Relaxed surfaces of VMo4Si3 (I4/mcm)

Miller indices refer to the conventional cell with roughly a = 9.6 Å, c = 4.8 Å. A slab's termination, or an adsorbate's site, needn't be the most stable one. Unless it was free, the lattice is the bulk crystal's, which may come from another functional.

A (110) slab with O added as an adsorbate (Mo32OSi24V8), relaxed in RPBE with the first 52 atoms held:
65
Lattice="7.2745 0 0 -3.2461 9.1607 0 0 0 28.2936" pbc="T T F"
Si -0.368 1.138 6.083
Si -2.78 8.006 6.088
Si 3.259 1.125 7.082
Si 1.574 5.733 7.068
Mo 1.09 2.962 7.18
Mo -0.475 7.579 7.185
Mo 2.105 8.466 7.154
Mo 3.512 3.825 7.286
Mo 1.011 0.357 8.138
Mo 5.485 1.982 8.091
Mo 3.875 6.481 8.078
Mo -0.633 4.943 8.179
V 3.641 0.004 9.443
V 2.02 4.594 9.45
V 1.223 6.868 9.441
V 2.826 2.284 9.456
Si 0.297 2.693 9.501
Si 4.551 4.184 9.49
Si -1.329 7.254 9.483
Si 2.935 8.777 9.469
Mo 0.965 0.34 10.836
Mo 5.493 1.949 10.8
Mo -0.655 4.926 10.803
Mo 3.875 6.524 10.797
Si 3.231 1.143 11.7
Si 1.61 5.728 11.7
Mo 1.144 2.985 11.896
Mo 3.69 3.887 11.879
Mo -0.464 7.566 11.873
Mo 2.067 8.466 11.87
Si 6.866 1.146 12.9
Si 6.056 3.431 12.898
Si -2.027 5.73 12.895
Si -2.838 8.015 12.894
Mo 1.961 0.695 13.923
Mo 4.493 1.594 13.921
Mo 0.339 5.274 13.915
Mo 2.884 6.175 13.897
Si 2.418 3.433 14.093
Si 0.797 8.018 14.093
Mo 0.153 2.636 14.997
Mo 4.683 4.234 14.991
Mo -1.464 7.212 14.994
Mo 3.063 8.82 14.957
Si 1.094 0.384 16.325
Si 5.358 1.906 16.31
V 2.008 4.567 16.344
Si -0.522 4.976 16.303
Si 3.732 6.468 16.292
V 1.203 6.877 16.338
V 2.806 2.293 16.353
V 0.387 9.157 16.35
Mo 4.669 4.248 17.62
Mo 3.013 8.804 17.645
Mo 0.134 2.705 17.719
Mo -1.467 7.177 17.688
Mo 0.435 5.371 18.538
Mo 1.933 0.685 18.644
Mo 4.504 1.572 18.616
Mo 2.952 6.253 18.641
Si 2.46 3.411 18.688
Si 0.751 8.086 18.796
Si 6.814 1.15 19.69
Si -2.838 8.04 19.701
O 1.231 6.763 19.872

A (110) slab with O added as an adsorbate (Mo32OSi24V8), relaxed in RPBE with the first 52 atoms held:
65
Lattice="7.2745 0 0 -3.2461 9.1607 0 0 0 28.2936" pbc="T T F"
Si -0.368 1.138 6.083
Si -2.78 8.006 6.088
Si 3.259 1.125 7.082
Si 1.574 5.733 7.068
Mo 1.09 2.962 7.18
Mo -0.475 7.579 7.185
Mo 2.105 8.466 7.154
Mo 3.512 3.825 7.286
Mo 1.011 0.357 8.138
Mo 5.485 1.982 8.091
Mo 3.875 6.481 8.078
Mo -0.633 4.943 8.179
V 3.641 0.004 9.443
V 2.02 4.594 9.45
V 1.223 6.868 9.441
V 2.826 2.284 9.456
Si 0.297 2.693 9.501
Si 4.551 4.184 9.49
Si -1.329 7.254 9.483
Si 2.935 8.777 9.469
Mo 0.965 0.34 10.836
Mo 5.493 1.949 10.8
Mo -0.655 4.926 10.803
Mo 3.875 6.524 10.797
Si 3.231 1.143 11.7
Si 1.61 5.728 11.7
Mo 1.144 2.985 11.896
Mo 3.69 3.887 11.879
Mo -0.464 7.566 11.873
Mo 2.067 8.466 11.87
Si 6.866 1.146 12.9
Si 6.056 3.431 12.898
Si -2.027 5.73 12.895
Si -2.838 8.015 12.894
Mo 1.961 0.695 13.923
Mo 4.493 1.594 13.921
Mo 0.339 5.274 13.915
Mo 2.884 6.175 13.897
Si 2.418 3.433 14.093
Si 0.797 8.018 14.093
Mo 0.153 2.636 14.997
Mo 4.683 4.234 14.991
Mo -1.464 7.212 14.994
Mo 3.063 8.82 14.957
Si 1.094 0.384 16.325
Si 5.358 1.906 16.31
V 2.008 4.567 16.344
Si -0.522 4.976 16.303
Si 3.732 6.468 16.292
V 1.203 6.877 16.338
V 2.806 2.293 16.353
V 0.387 9.157 16.35
Mo -1.458 7.224 17.689
Mo 3.011 8.79 17.655
Mo 0.14 2.614 17.839
Mo 4.787 4.223 17.81
Mo 4.441 1.484 18.603
Mo 0.337 5.314 18.555
Mo 2.913 6.173 18.588
Mo 1.88 0.679 18.65
Si 2.496 3.435 18.679
Si 0.798 7.973 18.699
O -0.936 3.923 19.166
Si 4.393 7.948 19.717
Si 6.748 1.008 19.801

A (110) slab with O added as an adsorbate (Mo32OSi24V8), relaxed in RPBE with the first 52 atoms held:
65
Lattice="7.2745 0 0 -3.2461 9.1607 0 0 0 28.2936" pbc="T T F"
Si -0.368 1.138 6.083
Si -2.78 8.006 6.088
Si 3.259 1.125 7.082
Si 1.574 5.733 7.068
Mo 1.09 2.962 7.18
Mo -0.475 7.579 7.185
Mo 2.105 8.466 7.154
Mo 3.512 3.825 7.286
Mo 1.011 0.357 8.138
Mo 5.485 1.982 8.091
Mo 3.875 6.481 8.078
Mo -0.633 4.943 8.179
V 3.641 0.004 9.443
V 2.02 4.594 9.45
V 1.223 6.868 9.441
V 2.826 2.284 9.456
Si 0.297 2.693 9.501
Si 4.551 4.184 9.49
Si -1.329 7.254 9.483
Si 2.935 8.777 9.469
Mo 0.965 0.34 10.836
Mo 5.493 1.949 10.8
Mo -0.655 4.926 10.803
Mo 3.875 6.524 10.797
Si 3.231 1.143 11.7
Si 1.61 5.728 11.7
Mo 1.144 2.985 11.896
Mo 3.69 3.887 11.879
Mo -0.464 7.566 11.873
Mo 2.067 8.466 11.87
Si 6.866 1.146 12.9
Si 6.056 3.431 12.898
Si -2.027 5.73 12.895
Si -2.838 8.015 12.894
Mo 1.961 0.695 13.923
Mo 4.493 1.594 13.921
Mo 0.339 5.274 13.915
Mo 2.884 6.175 13.897
Si 2.418 3.433 14.093
Si 0.797 8.018 14.093
Mo 0.153 2.636 14.997
Mo 4.683 4.234 14.991
Mo -1.464 7.212 14.994
Mo 3.063 8.82 14.957
Si 1.094 0.384 16.325
Si 5.358 1.906 16.31
V 2.008 4.567 16.344
Si -0.522 4.976 16.303
Si 3.732 6.468 16.292
V 1.203 6.877 16.338
V 2.806 2.293 16.353
V 0.387 9.157 16.35
Mo 0.136 2.719 17.746
Mo 4.658 4.29 17.653
Mo -1.439 7.131 17.749
Mo 3.039 8.754 17.686
Mo 1.914 0.699 18.625
Mo 4.534 1.59 18.616
Si 2.51 3.277 18.637
Mo 0.438 5.304 18.632
Si 0.72 8.189 18.622
Mo 2.973 6.221 18.7
Si 6.823 1.146 19.723
Si -2.847 8.037 19.751
O 1.623 5.696 20.069

A (110) slab with O added as an adsorbate (Mo32OSi24V8), relaxed in RPBE with the first 52 atoms held:
65
Lattice="7.2745 0 0 -3.2461 9.1607 0 0 0 28.2936" pbc="T T F"
Si -0.368 1.138 6.083
Si -2.78 8.006 6.088
Si 3.259 1.125 7.082
Si 1.574 5.733 7.068
Mo 1.09 2.962 7.18
Mo -0.475 7.579 7.185
Mo 2.105 8.466 7.154
Mo 3.512 3.825 7.286
Mo 1.011 0.357 8.138
Mo 5.485 1.982 8.091
Mo 3.875 6.481 8.078
Mo -0.633 4.943 8.179
V 3.641 0.004 9.443
V 2.02 4.594 9.45
V 1.223 6.868 9.441
V 2.826 2.284 9.456
Si 0.297 2.693 9.501
Si 4.551 4.184 9.49
Si -1.329 7.254 9.483
Si 2.935 8.777 9.469
Mo 0.965 0.34 10.836
Mo 5.493 1.949 10.8
Mo -0.655 4.926 10.803
Mo 3.875 6.524 10.797
Si 3.231 1.143 11.7
Si 1.61 5.728 11.7
Mo 1.144 2.985 11.896
Mo 3.69 3.887 11.879
Mo -0.464 7.566 11.873
Mo 2.067 8.466 11.87
Si 6.866 1.146 12.9
Si 6.056 3.431 12.898
Si -2.027 5.73 12.895
Si -2.838 8.015 12.894
Mo 1.961 0.695 13.923
Mo 4.493 1.594 13.921
Mo 0.339 5.274 13.915
Mo 2.884 6.175 13.897
Si 2.418 3.433 14.093
Si 0.797 8.018 14.093
Mo 0.153 2.636 14.997
Mo 4.683 4.234 14.991
Mo -1.464 7.212 14.994
Mo 3.063 8.82 14.957
Si 1.094 0.384 16.325
Si 5.358 1.906 16.31
V 2.008 4.567 16.344
Si -0.522 4.976 16.303
Si 3.732 6.468 16.292
V 1.203 6.877 16.338
V 2.806 2.293 16.353
V 0.387 9.157 16.35
Mo 4.66 4.239 17.638
Mo 2.995 8.792 17.643
Mo 0.143 2.688 17.682
Mo -1.47 7.163 17.681
Mo 1.914 0.684 18.635
Mo 4.473 1.563 18.591
Mo 2.847 6.19 18.577
Si 2.445 3.434 18.679
Si 0.763 8.009 18.677
Mo 0.257 5.252 18.884
Si 6.807 1.138 19.665
Si 4.373 7.981 19.682
O -0.113 5.098 20.547
